Relaxed structures from a DFT study of the aqueous oxidation of the Si-Si bond of Si(OSiH3)3-SiH3 (a cluster model of silicon under its native oxide) by HO2⁻; 3 further explicit waters, multistep oxidation

They can include metastable forms and fragments. Learned potentials proposed many of the starting structures.

The reactants' complex (19 H, 8 O and 5 Si atoms, charge -1, singlet), relaxed in B3LYP-D4 in a continuum of water:
32
pbc="F F F"
Si 0.975 -0.628 3.075
O 0.535 0.179 1.695
Si -0.729 0.771 0.845
O -1.764 -0.465 0.57
Si -3.178 -0.858 -0.204
O -0.152 1.245 -0.615
Si 0.715 2.465 -1.341
Si -1.765 2.535 1.972
O 1.065 -1.851 -1.815
O -0.063 -1.107 -2.38
O 2.8 -1.857 -3.787
O 0.009 -2.966 0.331
O 2.692 -0.249 -0.455
H 2.256 -1.313 2.804
H -0.074 -1.609 3.437
H 1.143 0.355 4.171
H -3.2 -2.326 -0.373
H -4.321 -0.42 0.63
H -3.231 -0.183 -1.521
H 1.264 1.934 -2.604
H 1.798 2.918 -0.439
H -0.205 3.593 -1.617
H -2.048 2.135 3.375
H -0.869 3.72 1.97
H -3.04 2.884 1.294
H -0.113 -0.315 -1.811
H 3.338 -1.064 -3.653
H 2.137 -1.851 -3.025
H 0.42 -2.557 -0.493
H -0.63 -2.299 0.625
H 2.061 -0.826 -0.979
H 2.172 0.012 0.321

The products' complex (19 H, 8 O and 5 Si atoms, charge -1, singlet), relaxed in B3LYP-D4 in a continuum of water:
32
pbc="F F F"
Si -1.849 -2.31 -1.514
O -1.815 -0.79 -0.891
Si -0.822 0.391 -0.329
O -1.228 0.63 1.241
Si -2.451 0.559 2.336
O -1.225 1.757 -1.141
Si -0.687 2.895 -2.197
Si 0.553 -2.221 2.339
O 0.716 0.024 -0.478
O 2.471 1.996 -0.147
O 3.453 0.532 2.053
O 1.489 -0.629 -2.966
O 1.651 -1.529 1.324
H -2.199 -2.245 -2.954
H -2.881 -3.095 -0.796
H -0.531 -2.971 -1.36
H -2.94 -0.834 2.474
H -1.931 1.035 3.637
H -3.576 1.426 1.904
H -1.828 3.319 -3.043
H -0.167 4.069 -1.455
H 0.388 2.343 -3.057
H -0.662 -2.644 1.597
H 1.195 -3.408 2.955
H 0.135 -1.294 3.423
H 1.809 1.266 -0.32
H 3.055 1.995 -0.919
H 2.878 -0.249 1.909
H 1.294 0.17 -3.478
H 1.212 -0.397 -2.038
H 1.286 -0.916 0.585
H 3.207 1.124 1.307

An intermediate (19 H, 8 O and 5 Si atoms, charge -1, singlet), relaxed in B3LYP-D4 in a continuum of water:
32
pbc="F F F"
Si -1.842 -1.905 -1.13
O -0.915 -0.585 -0.751
Si 0.408 -0.529 0.311
O 0.138 -2.214 0.798
Si 1.143 -3.5 0.801
O 1.851 -0.922 -0.434
Si 3.17 -0.352 -1.208
Si 0.159 -0.019 2.605
O 0.637 1.249 0.095
O 1.008 1.71 -1.247
O -0.553 3.49 1.015
O -2.833 3.465 -0.462
O -1.556 1.692 -2.17
H -2.639 -2.389 0.02
H -2.784 -1.426 -2.174
H -1.051 -3.017 -1.706
H 1.52 -3.951 -0.565
H 2.395 -3.236 1.56
H 0.439 -4.628 1.468
H 4.228 -1.389 -1.077
H 2.915 -0.146 -2.654
H 3.691 0.901 -0.607
H -1.173 -0.498 3.08
H 0.276 1.396 3.062
H 1.176 -0.79 3.38
H -3.543 3.033 0.037
H -0.633 3.441 1.979
H -0.119 2.637 0.749
H -2.062 3.5 0.161
H 0.119 1.818 -1.678
H -1.501 0.856 -1.658
H -2.07 2.308 -1.596
